Relaxed crystal structures

LiSc2O3 (Cmmm), relaxed in r2SCAN+rVV10:
{"group": "Cmmm", "cell": {"a": 4.334, "b": 13.051, "c": 4.283}, "sites": [["Li", "4i", 0, 0.3257, 0], ["Sc", "2a", 0, 0, 0], ["Sc", "2c", 0.5, 0, 0.5], ["Sc", "4j", 0, 0.1699, 0.5], ["O", "2b", 0.5, 0, 0], ["O", "2d", 0, 0, 0.5], ["O", "4i", 0, 0.1646, 0], ["O", "4j", 0, 0.3334, 0.5]]}

LiSc2O3 (Immm), relaxed in r2SCAN+rVV10:
{"group": "Immm", "cell": {"a": 3.074, "b": 4.278, "c": 9.283}, "sites": [["Sc", "4i", 0, 0, 0.3384], ["Li", "2a", 0, 0, 0], ["O", "2d", 0.5, 0, 0.5], ["O", "4j", 0.5, 0, 0.1694]]}

Sr2CaO3 (P-3m1), relaxed in r2SCAN+rVV10:
{"group": "P-3m1", "cell": {"a": 3.548, "c": 8.717}, "sites": [["Sr", "2d", "1/3", "2/3", 0.3269], ["Ca", "1a", 0, 0, 0], ["O", "1b", 0, 0, 0.5], ["O", "2d", "1/3", "2/3", 0.8461]]}

La2YO3 (C2/m), relaxed in r2SCAN+rVV10:
{"group": "C2/m", "cell": {"a": 6.088, "b": 10.536, "c": 6.305, "beta": 108.77}, "sites": [["Y", "4g", 0, 0.1668, 0], ["La", "2b", 0, 0.5, 0], ["La", "2c", 0, 0, 0.5], ["La", "4h", 0, 0.6659, 0.5], ["O", "4i", 0.2157, 0, 0.2043], ["O", "8j", 0.2452, 0.3238, 0.2068]]}
